Relaxed surfaces of CaSnTi2O6 (Pmc21)

Miller indices refer to the conventional cell with roughly a = 7.7 Å, b = 5.5 Å, c = 5.6 Å. A slab's termination, or an adsorbate's site, needn't be the most stable one. Unless it was free, the lattice is the bulk crystal's, which may come from another functional.

A (100) slab (8 Ca, 48 O, 8 Sn and 16 Ti atoms), relaxed in r2SCAN:
80
Lattice="5.6227 0 0 0 11.0325 0 0 0 30.4251" pbc="T T F"
Sn 0.261 0.567 7.286
Sn 5.441 6.063 7.327
O 0.187 9.545 7.625
O 0.063 4.024 7.652
O 2.048 0.664 8.375
O 3.685 5.977 8.472
O 4.79 0.313 9.246
O 0.936 5.925 9.26
Ti 0.322 3.977 9.398
Ti 5.519 9.437 9.363
Ti 3.169 1.437 9.517
Ti 2.64 6.956 9.53
O 4.443 2.841 9.827
O 4.166 8.285 9.783
O 1.726 2.926 9.854
O 1.465 8.481 9.868
O 2.746 0.842 11.212
Ca 0.308 1.353 11.263
O 2.8 6.393 11.263
Ca 3.158 4.069 11.394
O 5.524 4.59 11.355
Ca 0.151 6.904 11.352
Ca 2.997 9.556 11.434
O 5.549 10.041 11.356
O 1.538 2.861 12.849
O 4.337 2.56 12.881
O 4.285 8.109 12.913
O 1.485 8.348 12.9
Ti 0.212 4.117 13.109
Ti 0.169 9.642 13.113
Ti 3.004 1.349 13.218
O 1.211 0.148 13.343
Ti 2.978 6.865 13.255
O 4.006 5.32 13.399
O 1.219 5.668 13.385
O 3.995 10.819 13.377
Sn 0.472 1.216 15.142
O 2.668 1.447 15.124
O 5.484 4.012 15.192
Sn 3.287 4.25 15.195
Sn 0.476 6.761 15.164
O 2.672 6.999 15.167
O 5.479 9.564 15.235
Sn 3.283 9.794 15.217
O 1.184 0.192 16.982
O 4.03 5.342 16.975
O 1.195 5.691 16.96
O 4.022 10.863 17.017
Ti 0.167 4.145 17.104
Ti 0.193 9.662 17.141
Ti 2.98 1.369 17.246
Ti 3.024 6.893 17.25
O 1.474 2.901 17.447
O 4.296 2.663 17.46
O 4.349 8.15 17.511
O 1.526 8.451 17.479
Ca 0.185 1.455 18.926
O 2.738 0.97 19.003
Ca 2.962 4.107 19.008
O 2.713 6.421 19.004
Ca 0.347 6.942 18.966
O 5.611 4.618 19.097
Ca 3.119 9.658 19.097
O 5.557 10.169 19.147
O 4.277 2.53 20.491
O 4.537 8.084 20.506
O 1.631 8.17 20.532
O 1.354 2.725 20.577
Ti 5.451 4.055 20.829
Ti 0.358 9.573 20.843
Ti 2.708 1.574 20.996
Ti 3.133 7.033 20.961
O 3.748 5.085 21.1
O 1.978 10.698 21.113
O 0.873 5.034 21.887
O 4.859 10.347 21.984
O 2.999 1.466 22.735
O 2.875 6.987 22.707
Sn 2.63 4.947 23.032
Sn 3.072 10.444 23.073
